Relaxed structures from a DFT study of a Si vacancy near the interface of HfO2/SiO2 on Si0.75Ge0.25(001) strained to Si

They can include metastable forms and reference structures, such as a clean host or a free molecule. Learned potentials proposed many of the starting structures, and made any amorphous part.

A periodic cell (Ge44H8Hf66O260Si199, net moment 2 μB), relaxed in HSE06:
577
Lattice="10.8885 10.8885 0 -10.8885 10.8885 0 1.0626 -0.3853 38.1647" pbc="T T T"
O -8.042 13.646 0.098
O 2.839 13.655 0.102
O -2.566 19.023 0.149
O -2.573 8.14 0.153
Si -1.411 9.272 0.217
Si -6.843 14.747 0.236
Si 4.039 14.752 0.239
Si -1.406 20.159 0.212
Si 1.599 1.744 0.34
Si 1.999 7.065 0.299
Si -6.809 9.395 0.31
Si 4.067 9.395 0.287
Si 1.594 12.636 0.342
Si 2.006 17.955 0.306
Si -3.681 6.989 0.42
Si -3.679 17.875 0.411
Si -1.753 3.572 0.507
Si -3.395 12.687 0.512
Si 7.495 12.693 0.507
Si -1.755 14.453 0.51
Si 0.248 8.143 1.514
Si 0.253 19.032 1.514
Si 3.063 5.506 1.642
Ge 5.589 8.188 1.634
Ge 2.826 10.948 1.554
Si 8.513 10.941 1.641
Ge -8.058 10.95 1.569
Si -5.215 13.667 1.63
Si 5.674 13.674 1.624
Ge -5.293 8.187 1.663
Si -2.381 10.937 1.655
Ge -2.586 16.278 1.747
Si 3.054 16.39 1.66
Ge 0.065 2.757 1.77
Ge -2.581 5.393 1.753
Ge 0.061 13.645 1.78
Si 4.292 12.27 2.938
Ge 1.551 4.216 2.999
Si -1.069 6.791 2.971
Si -9.371 9.527 2.985
Si 1.516 9.528 2.978
Ge -3.868 9.622 3.005
Ge 7.017 9.621 2.97
Si -6.591 12.271 2.958
Ge 1.541 15.097 3.026
Si -1.071 17.673 2.96
Si -3.977 4.1 3.146
Si -6.559 6.803 3.123
Si 4.333 6.808 3.106
Si -3.983 14.991 3.148
Si -1.123 1.294 3.178
Si -1.128 12.183 3.189
Ge -2.481 19.053 4.336
Si -2.542 2.719 4.428
Si 0.205 5.504 4.446
Si -7.982 8.202 4.381
Ge -2.473 8.155 4.368
Si 2.91 8.204 4.367
Si -5.281 10.945 4.402
Si 5.616 10.944 4.364
Ge -7.961 13.643 4.371
Si -2.552 13.611 4.435
Ge 2.928 13.611 4.375
Si -5.244 5.473 4.528
Si 5.639 5.485 4.522
Si -10.631 10.849 4.478
Si 0.256 10.843 4.481
Si 0.178 16.396 4.461
Si 4.29 9.56 5.745
Si 6.973 12.26 5.749
Si 1.587 1.376 5.808
Si -1.156 4.098 5.782
Si 4.239 4.148 5.81
Si -3.848 6.829 5.833
Si 1.581 6.852 5.757
Si 7.03 6.851 5.815
Si -1.136 9.522 5.792
Si 9.739 9.519 5.77
Si -6.611 9.553 5.779
Si 1.582 12.238 5.827
Si -3.92 12.281 5.775
Si -1.187 14.988 5.806
Si 4.255 14.989 5.791
Si 1.557 17.744 5.76
Si 5.665 8.234 7.126
Ge -2.54 10.893 7.137
Ge 8.355 10.894 7.126
Ge 5.611 13.603 7.149
Si 0.211 2.74 7.159
Si -2.481 5.468 7.179
Ge 2.932 5.548 7.225
Ge 0.201 8.135 7.178
Si -5.236 8.196 7.169
Si -7.931 10.938 7.175
Si 2.979 10.9 7.176
Ge -5.3 13.642 7.157
Si 0.196 13.617 7.165
Si -2.524 16.385 7.187
Ge 2.896 16.365 7.162
Ge 0.173 19.041 7.177
Si -1.153 1.372 8.516
Ge -3.894 4.116 8.545
Si 1.546 4.12 8.543
Si -6.577 6.816 8.536
Si 6.998 9.536 8.549
Ge -9.33 9.574 8.547
Si -1.158 12.248 8.524
Si 1.531 14.989 8.546
Si -1.157 6.79 8.6
Ge 1.729 9.398 8.56
Si -3.886 9.536 8.562
Si 4.295 12.246 8.586
Si -6.608 12.273 8.591
Ge -4.064 15.175 8.565
Si -1.182 17.694 8.601
Si 2.93 2.805 9.905
Si -5.268 5.467 9.939
Ge 3.287 7.81 9.883
Ge -7.931 8.172 9.949
Si -2.529 8.177 9.934
Si 8.339 8.189 9.943
Si 0.205 10.818 9.881
Si -5.209 10.92 9.928
Si 5.691 10.903 9.936
Si 11.02 10.896 9.912
Ge -2.601 13.646 9.926
Ge 8.356 13.577 9.949
Si 2.941 13.672 9.89
Si 0.195 16.336 9.942
Si 0.207 5.433 9.957
Si 5.34 5.729 9.952
Si 1.54 1.397 11.126
Si 1.55 12.256 11.102
Si 4.408 9.473 11.247
Si -1.193 4.104 11.284
Si -3.911 6.826 11.271
Si 1.613 6.763 11.307
Si 6.922 6.86 11.269
Si -1.18 9.532 11.33
Si 9.679 9.546 11.348
Si -6.522 9.557 11.279
Si -1.205 15.001 11.263
Si 4.296 14.997 11.344
Si 1.552 17.692 11.318
Si 4.265 4.151 11.361
Si -3.902 12.241 11.383
Si 6.997 12.221 11.397
Ge 2.944 10.922 12.445
Ge 0.162 2.652 12.549
Ge -7.947 10.987 12.496
Ge 0.154 13.521 12.514
Si 0.231 8.162 12.64
Ge -2.573 5.464 12.679
Ge -5.21 8.184 12.736
Si -5.245 13.634 12.739
Si 5.644 13.61 12.746
Ge -2.602 16.353 12.652
Si 2.966 16.418 12.694
Si 0.191 19.063 12.667
Si 2.944 5.508 12.761
Ge 5.708 8.213 12.8
Si -2.552 10.859 12.77
Si 8.332 10.862 12.811
Ge 1.536 4.048 13.922
Si -9.259 9.583 13.863
Si 1.639 9.57 13.859
Ge 1.543 14.95 13.854
Si -1.144 6.838 14.039
Si -6.617 12.224 14.049
Si -1.133 12.193 14.044
Si 4.261 12.184 14.014
Si -1.188 17.733 14.036
Si 9.767 12.202 14.069
Si -3.927 14.992 14.141
Si 6.965 14.978 14.144
Si -6.66 6.91 14.175
Si 4.231 6.914 14.195
Ge -3.854 9.517 14.325
Ge 7.044 9.542 14.391
Si 2.63 2.476 15.244
Si -0.009 5.203 15.231
Si 2.62 13.367 15.195
Si -0.011 16.088 15.184
Si 0.541 0.159 15.299
Si -2.202 2.959 15.313
Si -7.636 8.771 15.334
Si 3.254 8.77 15.348
Si 0.534 11.047 15.274
Si -2.202 13.845 15.294
Si -5.049 5.754 15.433
Si -5.835 10.423 15.363
Si 5.039 10.433 15.39
Si 5.838 5.757 15.452
Si -2.63 7.822 15.605
Si 8.251 7.821 15.632
O 1.544 12.253 15.709
O 1.572 1.342 15.751
O -1.123 4.11 15.791
O -1.102 14.98 15.759
O -3.817 6.738 15.854
O 7.063 6.74 15.894
H 0.744 5.824 16.34
H 0.746 16.711 16.289
O 3.061 14.151 16.546
O 3.067 3.268 16.589
O -2.743 13.083 16.634
O 0.296 10.232 16.682
O 8.153 13.074 16.65
O 0.295 21.11 16.698
O 2.472 8.652 16.817
H -5.593 10.851 16.77
H 5.247 10.903 16.79
O 2.484 19.542 16.811
O 5.127 5.383 16.869
O 5.134 16.289 16.858
O -1.988 8.05 17.105
O -1.972 18.939 17.118
Si 1.268 9.36 17.665
Si 1.282 20.243 17.669
Si 2.587 3.371 18.127
Si -3.032 13.59 18.142
Si 2.589 14.25 18.088
O -4.423 14.412 18.067
O 6.473 14.427 18.055
O 1.067 3.974 18.23
O -0.852 5.903 18.175
Si 7.857 13.594 18.152
O 1.07 14.856 18.205
O -0.836 16.787 18.164
Si 5.312 4.634 18.277
Si 5.313 15.529 18.262
Si -1.103 7.491 18.353
O 0.326 8.246 18.36
Si -1.083 18.373 18.359
O 0.348 19.124 18.37
O -1.664 3.459 18.632
O -1.664 14.348 18.613
O 2.664 12.782 18.73
O 3.822 4.212 18.787
Si -0.389 4.477 18.806
O -8.927 10.261 18.824
O 1.943 10.263 18.824
O -8.222 12.791 18.766
O 3.822 15.091 18.752
Si -0.382 15.357 18.791
O -3.411 12.367 19.102
O 7.46 12.378 19.114
O -4.959 5.56 19.445
O 5.944 5.558 19.448
Si -8.837 11.632 19.685
Si 2.049 11.64 19.671
O -1.874 7.747 19.784
O -1.859 18.623 19.787
O 0.545 1.243 20.05
O 0.548 12.149 20.045
O -4.231 10.068 20.129
O 6.653 10.067 20.131
O -0.177 4.699 20.379
Si -3.363 11.427 20.401
Si 7.518 11.428 20.405
O -0.172 15.572 20.366
O -1.772 11.133 20.614
O 9.108 11.133 20.612
Si -4.52 5.179 20.959
O -7.979 11.449 21.033
O 2.913 11.462 21.017
Si -4.513 16.066 20.963
Si -0.515 1.016 21.219
O -3.079 4.525 21.24
Si -0.507 11.909 21.216
O -3.072 15.412 21.245
Si -1.701 7.978 21.382
Si -1.693 18.864 21.383
Hf -4.901 8.789 21.452
Hf 5.99 8.786 21.456
O -5.62 15.045 21.596
O 5.264 15.045 21.593
O 6.368 6.649 21.663
O -4.526 6.651 21.66
O 3.237 5.754 21.832
O -0.542 8.935 21.78
O -3.833 12.095 21.785
O 7.052 12.094 21.791
O 3.237 16.646 21.831
O -0.535 19.824 21.776
Hf -1.19 4.451 21.986
O -6.744 8.224 22.045
O 4.146 8.222 22.035
Hf -1.18 15.341 21.981
O -0.869 2.401 22.059
O -0.865 13.29 22.062
O -1.585 6.563 22.223
O -3.048 8.548 22.195
O 7.847 8.545 22.194
O -1.576 17.45 22.227
O 2.845 3.142 22.333
O 1.551 7.702 22.311
O 2.84 14.033 22.329
O 1.549 18.59 22.315
Si 3.878 4.365 22.356
Si 3.874 15.255 22.354
O 0.139 0.269 22.501
Si 3.01 7.185 22.531
O 0.153 11.159 22.494
Si 3.009 18.074 22.535
O 5.41 10.248 22.736
O -5.48 10.25 22.734
Hf -7.763 11.919 22.94
Hf 3.123 11.921 22.928
O 0.376 4.798 23.309
Hf 0.693 9.23 23.291
O 0.38 15.687 23.308
Hf 0.691 20.119 23.295
O -8.302 9.953 23.448
O 2.59 9.955 23.441
Hf -3.323 6.626 23.483
Hf -3.319 17.514 23.484
Hf -4.318 11.732 23.678
Hf 6.568 11.731 23.682
O -6.006 12.819 23.732
O 4.878 12.815 23.731
O 1.572 1.816 23.88
O 1.577 12.704 23.881
O 3.831 4.596 24.01
O -4.43 5.002 23.986
O 3.83 15.484 24.009
O -4.427 15.891 23.987
Hf -0.463 1.538 24.114
O -2.046 4.859 24.104
Hf -0.46 12.426 24.111
O -2.042 15.745 24.105
O 3.342 7.208 24.203
O -5.017 7.6 24.208
O 5.873 7.601 24.204
O -2.491 12.864 24.161
O 8.395 12.866 24.163
O 3.341 18.094 24.207
Hf 1.833 3.826 24.335
Hf -6.451 9.187 24.285
Hf 4.437 9.189 24.288
Hf 1.834 14.714 24.337
O 0.564 7.823 24.821
O 0.564 18.711 24.823
Hf -0.474 6.027 24.888
O -2.171 7.432 24.94
O -0.254 10.606 24.894
O 10.632 10.607 24.898
Hf -0.473 16.914 24.889
O -2.17 18.32 24.941
O 6.211 10.15 25.054
O -4.678 10.151 25.051
Hf 5.034 5.913 25.151
O -7.187 11.218 25.226
O 3.703 11.212 25.23
Hf -3.398 14.489 25.175
Hf 7.487 14.49 25.177
Hf 5.031 16.799 25.152
O 0.106 3.06 25.42
O 0.107 13.947 25.419
O 1.366 5.479 25.613
O 1.367 16.367 25.615
O -4.323 12.56 25.684
O 6.562 12.561 25.685
Hf -6.36 13.072 25.866
Hf 4.525 13.069 25.865
O 2.704 3.001 26.05
O 2.704 13.89 26.053
O -5.312 14.891 26.093
O 5.573 14.889 26.093
Hf 2.147 7.31 26.171
O -7.189 8.77 26.184
O 3.7 8.767 26.186
Hf 2.147 18.199 26.172
O -4.2 6.261 26.489
O 6.689 6.263 26.49
O 3.745 6.02 26.668
O -2.287 9.76 26.678
O 8.601 9.76 26.681
O 3.745 16.909 26.67
O -1.111 5.991 26.764
O -1.11 16.879 26.765
Hf -2.595 7.573 26.94
Hf 8.294 7.573 26.941
Hf -0.368 10.421 26.95
Hf -4.069 10.638 26.911
Hf 6.819 10.637 26.915
O 1.45 0.767 27.02
O 1.274 9.114 27.033
Hf 10.52 10.421 26.952
O 1.451 11.654 27.019
O 1.274 20.003 27.034
O -2.913 3.747 27.071
Hf -7.876 10.465 27.07
Hf 3.012 10.463 27.073
O -2.911 14.635 27.07
O -0.967 1.449 27.204
O -0.966 12.337 27.203
Hf 0.929 2.704 27.32
Hf 0.93 13.592 27.321
O -6.204 11.781 27.506
O 4.683 11.782 27.509
O -4.39 8.818 27.721
O 6.497 8.818 27.723
Hf -4.385 4.913 28.059
Hf -4.385 15.8 28.057
O 1.933 6.892 28.226
O -0.92 7.926 28.178
O 1.933 17.782 28.227
O -0.92 18.815 28.18
O -3.635 12.021 28.34
O 7.252 12.023 28.341
O -0.51 3.907 28.361
O -0.51 14.795 28.361
O 2.235 3.776 28.479
Hf -2.023 13.379 28.539
Hf 8.865 13.38 28.541
O 2.235 14.666 28.481
O -5.987 14.563 28.63
O 4.901 14.565 28.633
Hf 3.372 5.461 28.652
O -2.87 6.168 28.705
Hf 3.372 16.35 28.655
O -2.87 17.056 28.705
Hf -0.938 5.852 28.906
Hf -0.938 16.739 28.906
O -5.678 6.393 29.007
O 5.21 6.391 29.006
O -8.122 9.71 29.033
O 2.765 9.708 29.035
O -0.274 10.32 29.029
O 10.615 10.32 29.031
Hf 0.825 8.503 29.137
Hf 0.825 19.391 29.137
Hf -5.3 12.763 29.361
Hf 5.588 12.764 29.363
O 0.913 1.861 29.52
O 0.915 12.749 29.52
Hf -5.125 8.33 29.552
Hf 5.763 8.328 29.552
O -3.597 14.346 29.568
O 7.291 14.348 29.57
O -5.491 10.479 29.809
O 5.397 10.478 29.809
O -7.165 12.39 30.057
O 3.724 12.39 30.059
O 0.168 6.93 30.272
O 0.169 17.818 30.272
Hf 2.349 2.963 30.362
O -1.629 12.75 30.427
O 9.259 12.75 30.428
Hf 2.349 13.852 30.364
O 2.886 5.098 30.535
O -3.515 8.212 30.536
O 7.375 8.212 30.535
O 2.886 15.987 30.537
Hf -7.286 10.36 30.683
Hf 3.603 10.359 30.683
Hf -0.003 11.365 30.743
Hf 10.886 11.366 30.744
O -1.351 4.638 30.917
O -1.35 15.526 30.916
O 0.896 9.35 31.044
O 0.898 20.238 31.044
O -6.48 8.477 31.057
O 4.409 8.476 31.058
O -5.039 13.374 31.404
O 5.849 13.376 31.406
Hf -2.965 14.119 31.559
Hf 7.923 14.121 31.56
O 1.942 0.838 31.76
O 1.059 3.677 31.825
O 1.941 11.726 31.762
O 1.059 14.565 31.826
Si -0.309 4.485 32.13
Si -3.178 8.402 32.102
Si 7.712 8.402 32.101
Si -0.31 15.373 32.13
O 3.507 3.38 32.22
O -3.817 4.914 32.25
O 3.506 14.268 32.222
O -3.819 15.802 32.244
Hf 0.269 7.856 32.304
Hf 0.27 18.744 32.302
O 2.395 7.206 32.42
O -1.72 7.838 32.358
O -1.012 10.979 32.438
O 9.876 10.979 32.44
O 2.396 18.093 32.421
O -1.719 18.728 32.358
O -3.424 9.944 32.487
O 7.465 9.945 32.485
Hf 2.513 5.179 32.617
Hf 2.513 16.067 32.62
Si -6.063 13.479 32.672
Si 4.825 13.479 32.675
O 0.35 5.803 32.774
O -3.077 12.587 32.795
O 7.812 12.588 32.795
O 0.35 16.69 32.775
O -4.383 7.583 32.916
O 6.506 7.582 32.914
O -7.678 9.833 32.86
O 3.211 9.833 32.86
O -6.642 12 33.038
O 4.246 12 33.04
O 4.731 5.946 33.104
Hf -6.834 7.946 33.123
Hf 4.054 7.945 33.123
Si -2.479 11.129 33.09
Si 8.409 11.129 33.089
Si -8.149 11.355 33.149
O 4.731 16.835 33.105
O -1.116 3.577 33.241
Si 2.739 11.354 33.151
O -1.118 14.463 33.238
Si -4.51 5.934 33.255
Si 6.379 5.933 33.251
O -5.464 14.19 34.011
O 5.422 14.191 34.013
O 0.292 8.706 34.097
O 0.298 19.593 34.095
O 1.916 0.778 34.464
O 1.917 11.664 34.467
O 2.438 5.195 34.577
O 2.444 16.084 34.581
O -3.704 5.838 34.67
O -2.625 10.946 34.712
O 8.259 10.948 34.712
O -3.7 16.726 34.663
Si -0.907 3.423 34.9
Si -0.907 14.309 34.897
O 3.417 7.602 34.978
O 3.42 18.493 34.979
O 0.619 2.874 35.244
O 0.618 13.761 35.239
O -1.265 4.896 35.442
O -1.628 7.452 35.413
O -2.094 13.375 35.431
O 8.795 13.376 35.43
O -1.261 15.783 35.438
O -1.623 18.339 35.408
O 3.484 2.521 35.494
Si -0.134 8.126 35.531
O 3.482 13.409 35.496
Si -5.78 13.666 35.538
Si 5.105 13.67 35.541
Si -0.129 19.012 35.529
Si 1.953 1.944 35.599
Si -2.405 6.05 35.632
Si 2.44 6.442 35.599
Si 1.952 12.832 35.599
Si -2.401 16.937 35.625
Si 2.446 17.332 35.603
Si -3.084 12.117 35.724
Si 7.803 12.119 35.722
O -4.694 12.443 35.665
O 6.193 12.448 35.668
O 0.936 6.971 35.883
O 0.94 17.858 35.884
O -0.077 9.194 36.786
O -5.449 14.653 36.794
O 5.433 14.659 36.797
O -0.072 20.081 36.781
O 1.869 1.242 37.054
O 2.842 5.87 37.069
O -3.023 5.986 37.131
O 1.863 12.136 37.057
O 2.851 16.764 37.074
O -3.02 16.871 37.122
H 5.774 9.585 37.243
O -2.779 11.659 37.232
O 8.109 11.661 37.23
H -5.096 9.585 37.268
H -0.201 3.629 37.353
H -0.2 14.504 37.355
O -6.854 7.909 38
O 4.015 7.914 37.983
